Relaxed structures: Pm-3m Ca3BiN(110) on Fm-3m SrF2(110)

2 cells of Ca3BiN(110) on 3 of SrF2(110), with [1-10] along [1-1-2]; the film is strained by +2.5% and +2.5% in the plane and −0.9% along its normal. The learned potential PET-MAD placed the film on the substrate, for up to three pairs of terminations. DFT then relaxed up to 6 Å on each side of the interface, with the rest of the substrate held and the rest of the film rigid, and the same atoms of each slab alone.

The interface (14 Bi, 42 Ca, 54 F, 14 N and 27 Sr atoms), relaxed in r2SCAN+rVV10:
151
Lattice="4.0827 5.7739 0 -8.1655 5.7739 0 0 0 56" pbc="T T F"
F -6.123 4.419 7.405
F -2.04 4.419 7.405
F 2.042 4.419 7.405
F -6.123 7.128 7.413
F -2.04 7.128 7.413
F 2.042 7.128 7.413
Sr 0 0 7.541
Sr -4.083 5.774 7.541
Sr 0 5.774 7.541
Sr -2.042 2.887 9.365
Sr 2.04 2.887 9.365
Sr -2.042 8.661 9.365
F 0.001 1.447 9.453
F -4.082 4.326 9.451
F 0.001 4.326 9.451
F -4.082 7.221 9.453
F 0.001 7.221 9.453
F -4.082 10.1 9.451
Sr -0.001 0 11.489
F -2.041 1.446 11.455
F -2.041 4.326 11.454
F 2.042 4.326 11.454
Sr -4.083 5.774 11.489
Sr -0.001 5.774 11.489
F -6.124 7.22 11.455
F -2.041 7.22 11.455
F -2.041 10.1 11.454
F 0 1.444 13.51
Sr -2.041 2.887 13.51
Sr 2.041 2.887 13.51
F -4.083 4.33 13.51
F 0 4.33 13.51
F -4.083 7.217 13.51
F 0 7.217 13.51
Sr -2.041 8.661 13.51
F -4.083 10.104 13.51
Sr 0 0 15.552
F -2.041 1.444 15.552
F -6.124 4.33 15.552
F -2.041 4.33 15.552
F 2.041 4.33 15.552
Sr -4.083 5.774 15.552
Sr 0 5.774 15.552
F -6.124 7.217 15.552
F -2.041 7.217 15.552
F 0 1.444 17.593
Sr -2.041 2.887 17.593
Sr 2.041 2.887 17.593
F -4.083 4.33 17.593
F 0 4.33 17.593
F -4.083 7.217 17.593
F 0 7.217 17.593
Sr -2.041 8.661 17.593
F -4.083 10.104 17.593
Sr -0.012 0.02 19.594
F -2.052 4.321 19.648
F 2.034 4.334 19.631
F -6.121 4.35 19.612
Sr -4.072 5.793 19.646
F -2.04 7.218 19.594
F 1.99 7.203 19.625
Sr -0.013 5.745 19.683
F -6.089 7.229 19.669
F -0.047 1.526 21.559
Sr -2.015 8.687 21.585
F -4.112 10.129 21.606
Sr -2.135 2.861 21.661
F -4.096 4.367 21.681
F -0.149 7.171 21.739
Sr -6.081 8.676 21.725
F 0.021 4.271 21.752
F -3.92 7.218 21.753
F -6.075 7.074 23.448
Sr -0.001 0.155 23.506
F -6.217 4.398 23.491
F 1.874 6.976 23.513
F -2.149 4.14 23.734
Sr -4.09 5.774 23.812
F 2.258 4.247 24.047
Sr -0.092 5.387 23.989
F -2.045 7.167 24.407
Ca -2.524 9.254 25.442
Ca -2.517 1.911 25.585
Ca 2.272 3.945 26.458
N 0.372 5.858 26.491
Bi 0.24 1.071 26.823
Ca -1.835 6.72 26.916
N -3.85 8.408 26.943
Bi -3.972 4.155 27.007
Ca -5.003 6.913 28.375
Ca -0.838 3.847 28.481
Ca 1.228 6.782 28.599
Ca -2.974 9.792 28.623
N -1.833 2.567 30.202
Ca -3.914 4.042 30.243
Bi 2.179 4.005 30.208
Bi -1.835 6.865 30.237
Ca 0.21 1.122 30.271
N -5.968 5.468 30.282
Ca -0.838 4.021 31.939
Ca -4.92 6.908 31.939
Ca 1.204 6.908 31.939
Ca -2.879 9.795 31.939
Bi 0.183 1.134 33.648
Bi -3.9 4.021 33.648
Ca 2.224 4.021 33.648
N 0.183 5.464 33.648
Ca -1.858 6.908 33.648
N -3.9 8.351 33.648
Ca -0.838 4.021 35.356
Ca -4.92 6.908 35.356
Ca 1.204 6.908 35.356
Ca -2.879 9.795 35.356
Ca 0.183 1.134 37.065
N -1.858 2.577 37.065
Ca -3.9 4.021 37.065
Bi 2.224 4.021 37.065
N -5.941 5.464 37.065
Bi -1.858 6.908 37.065
Ca -0.838 4.021 38.774
Ca -4.92 6.908 38.774
Ca 1.204 6.908 38.774
Ca -2.879 9.795 38.774
Bi 0.183 1.134 40.483
Bi -3.9 4.021 40.483
Ca 2.224 4.021 40.483
N 0.183 5.464 40.483
Ca -1.858 6.908 40.483
N -3.9 8.351 40.483
Ca -0.838 4.021 42.191
Ca -4.92 6.908 42.191
Ca 1.204 6.908 42.191
Ca -2.879 9.795 42.191
Ca 0.194 1.152 43.885
N -1.856 2.581 43.868
Ca -3.889 4.039 43.885
Bi 2.183 3.971 43.858
N -5.939 5.468 43.868
Bi -1.899 6.858 43.858
Ca 1.149 6.833 45.425
Ca -2.934 9.72 45.425
Ca -0.914 3.912 45.794
Ca -4.997 6.799 45.794
Ca 2.146 3.912 47.236
N 0.265 5.591 47.228
Ca -1.937 6.799 47.236
N -3.818 8.477 47.228
Bi 0.113 1.044 47.305
Bi -3.97 3.931 47.305
Ca 1.258 6.997 48.601
Ca -2.824 9.884 48.601

The strained slab of Pm-3m Ca3BiN(110) alone (14 Bi, 42 Ca and 14 N atoms), relaxed in r2SCAN+rVV10:
70
Lattice="4.0827 5.7739 0 -8.1655 5.7739 0 0 0 38.4" pbc="T T F"
Ca 1.25 7.045 7.663
Ca -2.834 9.93 7.662
Bi 0.08 1.06 8.95
Bi -4.003 3.947 8.95
Ca 2.123 3.954 9.028
N 0.247 5.625 9.023
Ca -1.957 6.838 9.028
N -3.836 8.511 9.024
Ca -0.947 3.937 10.46
Ca -5.03 6.825 10.456
Ca 1.118 6.857 10.829
Ca -2.965 9.743 10.829
Ca 0.167 1.18 12.374
N -1.888 2.606 12.368
Bi 2.162 4.002 12.38
Ca -3.916 4.068 12.374
N -5.971 5.492 12.369
Bi -1.921 6.889 12.38
Ca -0.863 4.054 14.073
Ca -4.945 6.941 14.073
Ca 1.179 6.941 14.073
Ca -2.904 9.828 14.073
Bi 0.158 1.167 15.782
Bi -3.925 4.054 15.782
Ca 2.2 4.054 15.782
N 0.158 5.497 15.782
Ca -1.883 6.941 15.782
N -3.925 8.384 15.782
Ca -0.863 4.054 17.491
Ca -4.945 6.941 17.491
Ca 1.179 6.941 17.491
Ca -2.904 9.828 17.491
Ca 0.158 1.167 19.199
N -1.883 2.61 19.199
Ca -3.925 4.054 19.199
Bi 2.2 4.054 19.199
N -5.966 5.497 19.199
Bi -1.883 6.941 19.199
Ca -0.863 4.054 20.908
Ca -4.945 6.941 20.908
Ca 1.179 6.941 20.908
Ca -2.904 9.828 20.908
Bi 0.158 1.167 22.617
Bi -3.925 4.054 22.617
Ca 2.2 4.054 22.617
N 0.158 5.497 22.617
Ca -1.883 6.941 22.617
N -3.925 8.384 22.617
Ca -0.863 4.054 24.326
Ca -4.945 6.941 24.326
Ca 1.179 6.941 24.326
Ca -2.904 9.828 24.326
Ca 0.169 1.185 26.019
N -1.881 2.614 26.002
Bi 2.159 4.004 25.993
Ca -3.914 4.072 26.019
N -5.964 5.501 26.002
Bi -1.924 6.891 25.993
Ca 1.124 6.866 27.56
Ca -2.959 9.753 27.56
Ca -0.939 3.945 27.928
Ca -5.022 6.832 27.928
Bi 0.088 1.077 29.439
Ca 2.121 3.945 29.37
Bi -3.994 3.964 29.439
N 0.24 5.624 29.363
Ca -1.961 6.832 29.37
N -3.843 8.511 29.363
Ca 1.234 7.03 30.735
Ca -2.849 9.917 30.735
